Relaxed crystal structures

BiSBr (P3m1), relaxed in r2SCAN+rVV10:
{"group": "P3m1", "cell": {"a": 4.051, "c": 6.295}, "sites": [["Bi", "1a", 0, 0, 0], ["S", "1c", "2/3", "1/3", 0.7781], ["Br", "1b", "1/3", "2/3", 0.3107]]}

SbSeI (P3m1), relaxed in r2SCAN+D4:
{"group": "P3m1", "cell": {"a": 4.121, "c": 6.777}, "sites": [["Sb", "1a", 0, 0, 0], ["Se", "1c", "2/3", "1/3", 0.784], ["I", "1b", "1/3", "2/3", 0.3116]]}

SbTeI (R3m), relaxed in r2SCAN+D4:
{"group": "R3m", "cell": {"a": 4.265, "c": 21.335}, "sites": [["Sb", "3a", 0, 0, 0], ["Te", "3a", 0, 0, 0.255], ["I", "3a", 0, 0, 0.7636]]}

SbSeI (C2/m), relaxed in r2SCAN+D4:
{"group": "C2/m", "cell": {"a": 13.264, "b": 4.137, "c": 9.149, "beta": 128.43}, "sites": [["Sb", "4i", 0.3589, 0, 0.2317], ["Se", "4i", 0.3232, 0, 0.9169], ["I", "4i", 0.0791, 0, 0.3586]]}

BiSI (Pnma), relaxed in HSE06+D3:
{"group": "Pnma", "cell": {"a": 8.32, "b": 4.122, "c": 10.017}, "sites": [["Bi", "4c", 0.1408, 0.25, 0.1219], ["S", "4c", 0.341, 0.25, 0.4463], ["I", "4c", 0.0049, 0.25, 0.6684]]}
